Relaxed structures: P-3m1 TiTe2(0001) on Fm-3m TiC(100)

12 cells of TiTe2(0001) on 15 of TiC(100), with [01-10] along [03-5]; the film is strained by −0.9% and −4.7% in the plane and +3.5% along its normal. The learned potential PET-MAD placed the film on the substrate, for up to three pairs of terminations. DFT then relaxed up to 6 Å on each side of the interface, with the rest of the substrate held and the rest of the film rigid, and the same atoms of each slab alone.

The interface (90 C, 48 Te and 114 Ti atoms), relaxed in r2SCAN+rVV10:
252
Lattice="3.0589 12.2356 0 -12.2356 -3.0589 0 0 0 38.4" pbc="T T F"
C -9.178 0 7.16
C -6.119 0 7.16
C -3.06 0 7.16
C -0.001 0 7.16
C -9.178 3.059 7.16
C -6.119 3.059 7.16
C -3.06 3.059 7.16
C -0.001 3.059 7.16
C -9.178 6.118 7.16
C -6.119 6.118 7.16
C -3.06 6.118 7.16
C -0.001 6.118 7.16
C -6.119 9.177 7.16
C -3.06 9.177 7.16
C -0.001 9.177 7.16
Ti -10.708 -1.529 7.261
Ti -7.649 -1.529 7.261
Ti -10.708 1.53 7.261
Ti -7.649 1.53 7.261
Ti -4.59 1.53 7.261
Ti -1.531 1.53 7.261
Ti -7.649 4.589 7.261
Ti -4.59 4.589 7.261
Ti -1.531 4.589 7.261
Ti -7.649 7.648 7.261
Ti -4.59 7.648 7.261
Ti -1.531 7.648 7.261
Ti 1.528 7.648 7.261
Ti -1.531 10.707 7.261
Ti 1.528 10.707 7.261
C -10.708 -1.53 9.334
C -7.649 -1.53 9.334
C -10.708 1.529 9.334
C -7.649 1.529 9.334
C -4.59 1.529 9.334
C -1.531 1.529 9.334
C -7.649 4.588 9.334
C -4.59 4.588 9.334
C -1.531 4.588 9.334
C -7.649 7.647 9.334
C -4.59 7.647 9.334
C -1.531 7.647 9.334
C 1.528 7.647 9.334
C -1.531 10.706 9.334
C 1.528 10.706 9.334
Ti -9.178 0.002 9.35
Ti -6.119 0.002 9.35
Ti -3.06 0.002 9.35
Ti -0.001 0.002 9.35
Ti -9.178 3.061 9.35
Ti -6.119 3.061 9.35
Ti -3.06 3.061 9.35
Ti -0.001 3.061 9.35
Ti -9.178 6.12 9.35
Ti -6.119 6.12 9.35
Ti -3.06 6.12 9.35
Ti -0.001 6.12 9.35
Ti -6.119 9.178 9.35
Ti -3.06 9.178 9.35
Ti -0.001 9.178 9.35
Ti -10.707 -1.527 11.495
Ti -7.648 -1.527 11.495
C -9.177 -0.001 11.487
C -6.118 -0.001 11.487
C -3.059 -0.001 11.487
C 0 -0.001 11.487
Ti -10.707 1.532 11.495
Ti -7.648 1.532 11.495
Ti -4.589 1.532 11.495
Ti -1.531 1.532 11.495
C -9.177 3.058 11.487
C -6.118 3.058 11.487
C -3.059 3.058 11.487
C 0 3.058 11.487
Ti -7.648 4.591 11.495
Ti -4.589 4.591 11.495
Ti -1.53 4.591 11.495
C -9.177 6.117 11.487
C -6.118 6.117 11.487
C -3.059 6.117 11.487
C 0 6.117 11.487
Ti -7.648 7.649 11.495
Ti -4.589 7.649 11.495
Ti -1.531 7.649 11.495
Ti 1.528 7.649 11.495
C -6.118 9.176 11.487
C -3.059 9.176 11.487
C 0 9.176 11.487
Ti -1.531 10.708 11.495
Ti 1.528 10.708 11.495
Ti -12.233 -3.056 13.65
Ti -6.12 0.003 13.645
Ti -3.057 0.005 13.648
Ti -6.121 3.056 13.649
Ti -3.059 3.06 13.646
Ti -9.178 6.118 13.646
Ti -6.123 6.116 13.648
Ti -3.06 6.115 13.644
Ti 0.001 6.117 13.647
Ti -6.121 9.179 13.645
Ti -3.061 9.179 13.644
Ti 0.003 9.178 13.644
C -10.705 -1.527 13.661
C -7.649 -1.528 13.658
Ti -9.178 0.001 13.652
C -10.707 1.53 13.662
C -7.649 1.529 13.661
C -4.589 1.531 13.659
C -1.528 1.533 13.66
Ti -9.18 3.058 13.652
Ti 0.001 3.062 13.653
C -7.651 4.587 13.66
C -4.591 4.586 13.659
C -1.53 4.589 13.659
C -7.649 7.648 13.659
C -4.591 7.647 13.657
C -1.529 7.647 13.657
C 1.529 7.648 13.659
C -1.529 10.709 13.658
C 1.532 10.709 13.659
C -12.231 -3.053 15.823
Ti -10.706 -1.522 15.804
Ti -7.648 -1.529 15.791
C -9.177 0 15.827
C -6.116 0 15.82
C -3.052 0.008 15.817
Ti -10.706 1.529 15.808
Ti -7.655 1.529 15.803
Ti -4.587 1.531 15.793
Ti -1.52 1.536 15.799
C -9.182 3.055 15.826
C -6.124 3.054 15.823
C -3.059 3.062 15.821
C 0.003 3.064 15.826
Ti -7.654 4.579 15.798
Ti -4.6 4.585 15.789
Ti -1.528 4.589 15.794
C -9.179 6.118 15.821
C -6.126 6.111 15.817
C -3.065 6.117 15.812
C -0.003 6.121 15.823
Ti -7.649 7.646 15.793
Ti -4.592 7.641 15.779
Ti 1.528 7.646 15.794
Ti -1.532 7.65 15.779
C -6.117 9.175 15.82
C -3.059 9.177 15.808
C 0.001 9.183 15.812
Ti -1.522 10.711 15.78
Ti 1.533 10.718 15.79
Ti -12.213 -3.052 17.924
Ti -9.165 -0.013 17.939
Ti -6.106 -0.01 17.886
Ti -3.042 0.022 17.911
Ti -6.126 3.036 17.922
Ti -9.197 3.056 17.941
Ti -3.062 3.071 17.892
Ti 0.001 3.078 17.942
Ti -9.188 6.119 17.891
Ti -6.139 6.101 17.909
Ti -3.072 6.114 17.882
Ti -0.018 6.135 17.901
Ti -6.107 9.164 17.886
Ti -3.055 9.174 17.881
Ti 0.006 9.191 17.883
C -10.691 -1.525 17.991
C -7.63 -1.547 17.973
C -10.714 1.535 17.997
C -7.653 1.514 17.99
C -4.581 1.526 17.975
C -1.513 1.551 17.985
C -7.67 4.571 17.984
C -4.612 4.578 17.976
C -1.542 4.604 17.976
C -7.643 7.639 17.975
C -4.593 7.628 17.965
C -1.544 7.663 17.965
C 1.514 7.658 17.976
C -1.51 10.712 17.966
C 1.54 10.729 17.977
Te -8.749 -0.454 21.01
Te -6.134 2.114 21.036
Te -8.262 9.168 21.033
Te -2.621 0.957 21.073
Te -9.674 3.07 21.068
Te -0.038 3.529 21.068
Te -3.534 4.6 21.105
Te -7.106 5.651 21.073
Te -0.992 7.079 21.137
Te -4.598 8.182 21.107
Te 1.483 9.624 21.102
Te -2.096 10.683 21.106
Ti -6.675 0.023 22.759
Ti -10.221 1.019 22.817
Ti -0.576 1.48 22.822
Ti -4.095 2.53 22.815
Ti -7.626 3.605 22.823
Ti -5.069 6.13 22.841
Ti -8.679 7.126 22.811
Ti -2.55 8.636 22.847
Ti -6.171 9.706 22.758
Ti -0.045 11.156 22.841
Ti -1.511 5.043 22.881
Ti 1.044 7.601 22.879
Te -10.722 -1.058 24.541
Te -8.147 1.517 24.543
Te -6.625 7.654 24.549
Te -4.11 10.197 24.525
Te -4.625 0.475 24.552
Te -2.048 2.99 24.597
Te -5.58 4.064 24.581
Te -9.138 5.08 24.595
Te 0.541 5.549 24.619
Te -3.036 6.594 24.613
Te -0.507 9.123 24.612
Te 2.023 11.669 24.578
Te -8.618 -0.587 27.908
Te -2.5 0.942 27.908
Te -6.069 1.962 27.908
Te -9.638 2.982 27.908
Te 0.049 3.492 27.908
Te -3.52 4.511 27.908
Te -7.089 5.531 27.908
Te -0.971 7.06 27.908
Te -4.539 8.08 27.908
Te -8.108 9.1 27.908
Te 1.578 9.609 27.908
Te -1.99 10.629 27.908
Ti -6.569 -0.1 29.663
Ti -10.138 0.92 29.663
Ti -0.451 1.43 29.663
Ti -4.02 2.449 29.663
Ti -7.589 3.469 29.663
Ti -1.471 4.998 29.663
Ti -5.04 6.018 29.663
Ti -8.608 7.038 29.663
Ti 1.078 7.548 29.663
Ti -2.49 8.567 29.663
Ti -6.059 9.587 29.663
Ti 0.059 11.116 29.663
Te -10.631 -1.125 31.425
Te -4.513 0.404 31.425
Te -8.082 1.424 31.425
Te -1.964 2.953 31.425
Te -5.533 3.973 31.425
Te -9.102 4.993 31.425
Te 0.585 5.502 31.425
Te -2.984 6.522 31.425
Te -6.553 7.542 31.425
Te -0.435 9.071 31.425
Te -4.003 10.091 31.425
Te 2.114 11.62 31.425

The strained slab of P-3m1 TiTe2(0001) alone (48 Te and 24 Ti atoms), relaxed in r2SCAN+rVV10:
72
Lattice="3.0589 12.2356 0 -12.2356 -3.0589 0 0 0 24" pbc="T T F"
Te -8.693 -0.513 6.828
Te -2.575 1.016 6.828
Te -6.143 2.035 6.828
Te -9.712 3.055 6.828
Te -0.026 3.565 6.828
Te -3.595 4.585 6.828
Te -7.163 5.604 6.828
Te -1.045 7.133 6.828
Te -4.614 8.154 6.828
Te -8.183 9.173 6.828
Te 1.504 9.683 6.828
Te -2.065 10.702 6.828
Ti -6.644 -0.01 8.592
Ti -10.213 1.008 8.591
Ti -0.526 1.519 8.592
Ti -4.095 2.538 8.591
Ti -7.664 3.559 8.592
Ti -1.546 5.088 8.592
Ti -5.114 6.107 8.591
Ti -8.683 7.127 8.592
Ti 1.004 7.636 8.592
Ti -2.565 8.657 8.592
Ti -6.134 9.675 8.592
Ti -0.016 11.205 8.591
Te -10.703 -1.051 10.333
Te -4.585 0.478 10.333
Te -8.154 1.497 10.333
Te -2.037 3.027 10.333
Te -5.605 4.047 10.333
Te -9.174 5.066 10.333
Te 0.513 5.576 10.333
Te -3.056 6.595 10.333
Te -6.625 7.615 10.333
Te -0.507 9.145 10.333
Te -4.076 10.164 10.333
Te 2.042 11.693 10.333
Te -8.628 -0.567 13.626
Te -2.511 0.962 13.626
Te -6.079 1.982 13.626
Te -9.648 3.001 13.626
Te 0.038 3.511 13.626
Te -3.53 4.531 13.626
Te -7.099 5.55 13.626
Te -0.981 7.08 13.626
Te -4.55 8.1 13.626
Te -8.119 9.119 13.626
Te 1.568 9.629 13.626
Te -2.001 10.649 13.626
Ti -6.579 -0.08 15.38
Ti -10.148 0.94 15.38
Ti -0.462 1.449 15.38
Ti -4.03 2.469 15.38
Ti -7.599 3.488 15.38
Ti -1.481 5.018 15.38
Ti -5.05 6.038 15.38
Ti -8.619 7.057 15.38
Ti 1.068 7.567 15.38
Ti -2.501 8.587 15.38
Ti -6.07 9.606 15.38
Ti 0.048 11.136 15.38
Te -10.642 -1.106 17.143
Te -4.524 0.424 17.143
Te -8.092 1.443 17.143
Te -1.975 2.973 17.143
Te -5.543 3.993 17.143
Te -9.112 5.012 17.143
Te 0.575 5.522 17.143
Te -2.994 6.542 17.143
Te -6.563 7.561 17.143
Te -0.445 9.091 17.143
Te -4.014 10.11 17.143
Te 2.104 11.64 17.143
